Relaxed surfaces of CuTeSb2 (P-3m1)

Miller indices refer to the conventional cell with roughly a = 4.2 Å, c = 14.5 Å. A slab's termination, or an adsorbate's site, needn't be the most stable one. Unless it was free, the lattice is the bulk crystal's, which may come from another functional.

A (10-14) slab (14 Cu, 28 Sb and 14 Te atoms), relaxed in r2SCAN+D4:
56
Lattice="4.133 0 0 0 20.5619 0 0 0 31.6116" pbc="T T F"
Te 0 7.778 7.449
Sb 2.067 16.897 7.55
Sb 0 18.81 7.908
Cu 2.067 8.882 8.305
Sb 2.067 1.144 8.834
Te 2.067 11.258 9.247
Cu 0 9.717 9.327
Sb 0 2.974 9.609
Cu 0 7.121 9.93
Sb 0 14.099 9.924
Te 2.067 5.536 10.159
Sb 2.067 16.041 10.323
Sb 0 18.667 10.891
Sb 2.067 0.025 11.441
Te 0 8.801 11.894
Cu 2.067 7.248 11.993
Sb 2.067 11.391 12.385
Te 0 2.804 12.546
Cu 2.067 4.443 12.556
Sb 0 13.38 12.697
Sb 2.067 16.01 13.59
Sb 0 17.947 13.886
Cu 0 4.768 14.244
Te 2.067 6.292 14.4
Te 2.067 0.11 15.02
Cu 0 1.58 15.07
Sb 0 8.973 15.164
Sb 2.067 10.927 15.328
Sb 0 13.374 16.283
Sb 2.067 15.328 16.447
Cu 2.067 2.159 16.542
Te 0 3.63 16.591
Te 0 18.009 17.212
Cu 2.067 19.533 17.367
Sb 2.067 6.354 17.725
Sb 0 8.292 18.021
Sb 2.067 10.921 18.915
Te 2.067 0.935 19.066
Cu 0 19.859 19.056
Sb 0 12.91 19.226
Cu 0 17.053 19.619
Te 2.067 15.5 19.718
Sb 0 3.714 20.171
Sb 2.067 5.634 20.72
Sb 0 8.26 21.288
Te 0 18.765 21.453
Sb 2.067 10.202 21.687
Cu 2.067 17.18 21.682
Sb 2.067 0.765 22.002
Cu 2.067 14.584 22.284
Te 0 13.043 22.365
Sb 0 2.595 22.778
Cu 0 15.419 23.307
Sb 2.067 5.491 23.703
Sb 0 7.404 24.061
Te 2.067 16.524 24.162

A (0001) slab (2 Cu, 4 Sb and 2 Te atoms), relaxed in r2SCAN+D4 with the first 3 atoms held:
8
Lattice="4.133 0 0 -2.0665 3.5793 0 0 0 26.3305" pbc="T T F"
Te 0 2.386 10.738
Sb 0 0 13.446
Sb 2.067 1.193 15.039
Te 2.067 1.193 7.121
Cu 0 2.386 8.158
Cu 2.067 1.193 9.652
Sb 0 2.386 17.63
Sb 0 0 19.22

A (10-13) slab (8 Cu, 16 Sb and 8 Te atoms), relaxed in r2SCAN+D4 with the first 10 atoms held:
32
Lattice="4.133 0 0 2.0665 18.2513 0 0 0 25.6109" pbc="T T F"
Cu 4.133 12.722 10.821
Te 2.067 11.181 11.176
Te 4.133 14.792 12.328
Cu 2.067 13.252 12.682
Sb 2.067 1.423 12.929
Sb 2.067 17.684 12.956
Sb 2.067 6.184 13.442
Sb 4.133 4.194 13.469
Cu 2.067 10.616 13.715
Te 4.133 9.075 14.07
Sb 4.133 4.232 7.38
Sb 2.067 6.19 7.371
Sb 4.133 9.147 7.804
Sb 2.067 11.059 8.17
Te 4.133 13.845 8.469
Cu 2.067 15.002 9.248
Te 2.067 17.524 9.667
Cu 4.133 16.097 9.928
Sb 2.067 1.962 10.059
Sb 4.133 3.905 10.288
Sb 2.067 6.527 10.282
Sb 4.133 8.486 10.603
Te 2.067 12.536 15.286
Sb 4.133 15.168 15.268
Cu 4.133 10.991 15.803
Sb 2.067 17.078 15.811
Sb 2.067 1.603 15.957
Sb 4.133 3.51 16.307
Te 2.067 6.578 16.439
Cu 4.133 8.094 16.518
Cu 2.067 8.999 17.436
Te 4.133 10.148 18.24

A (10-12) slab (8 Cu, 16 Sb and 8 Te atoms), relaxed in r2SCAN+D4 with the first 16 atoms held:
32
Lattice="4.133 0 0 0 16.4028 0 0 0 25.6798" pbc="T T F"
Cu 0 10.51 10.36
Sb 0 6.099 10.873
Te 2.067 9.056 10.981
Sb 0 1.322 11.208
Sb 2.067 4.145 11.251
Te 0 12.814 11.478
Sb 2.067 15.771 11.586
Cu 2.067 11.36 12.099
Cu 2.067 8.948 13.581
Sb 2.067 4.537 14.094
Te 0 7.494 14.202
Sb 2.067 16.163 14.429
Sb 0 2.583 14.472
Te 2.067 11.252 14.699
Sb 0 14.209 14.807
Cu 0 9.798 15.319
Te 0 11.067 7.71
Sb 0 6.334 7.993
Sb 2.067 8.298 8.068
Sb 0 1.501 8.342
Cu 2.067 12.345 8.301
Sb 2.067 3.461 8.373
Te 2.067 14.906 8.62
Cu 0 13.476 8.957
Cu 0 6.833 16.723
Te 2.067 5.403 17.06
Sb 2.067 0.444 17.307
Sb 0 2.404 17.338
Cu 2.067 7.963 17.379
Sb 2.067 12.011 17.612
Sb 0 13.975 17.687
Te 0 9.241 17.969
